Relaxed crystal structures

Ti4NbGe3 (I4/mcm), relaxed in r2SCAN:
{"group": "I4/mcm", "cell": {"a": 10.033, "c": 5.123}, "sites": [["Ti", "16k", 0.0764, 0.2207, 0], ["Nb", "4b", 0, 0.5, 0.25], ["Ge", "4a", 0, 0, 0.25], ["Ge", "8h", 0.166, 0.666, 0]]}

Ti10Ge3As3 (P-62m), relaxed in r2SCAN:
{"group": "P-62m", "cell": {"a": 7.533, "c": 5.175}, "sites": [["Ti", "3f", 0.2555, 0, 0], ["Ti", "3g", 0.7465, 0, 0.5], ["Ti", "4h", "1/3", "2/3", 0.2495], ["Ge", "3f", 0.6148, 0, 0], ["As", "3g", 0.3866, 0, 0.5]]}

Ti4NbGe3 (P-31m), relaxed in r2SCAN:
{"group": "P-31m", "cell": {"a": 7.594, "c": 5.239}, "sites": [["Nb", "2c", "1/3", "2/3", 0], ["Ti", "2d", "1/3", "2/3", 0.5], ["Ti", "6k", 0.2546, 0, 0.2406], ["Ge", "6k", 0.6144, 0, 0.2588]]}

TiGe2 (Cmcm), no spin, relaxed in r2SCAN:
{"group": "Cmcm", "cell": {"a": 3.657, "b": 14.356, "c": 3.674}, "sites": [["Ti", "4c", 0, 0.1063, 0.25], ["Ge", "4c", 0, 0.7497, 0.25], ["Ge", "4c", 0, 0.4387, 0.25]]}
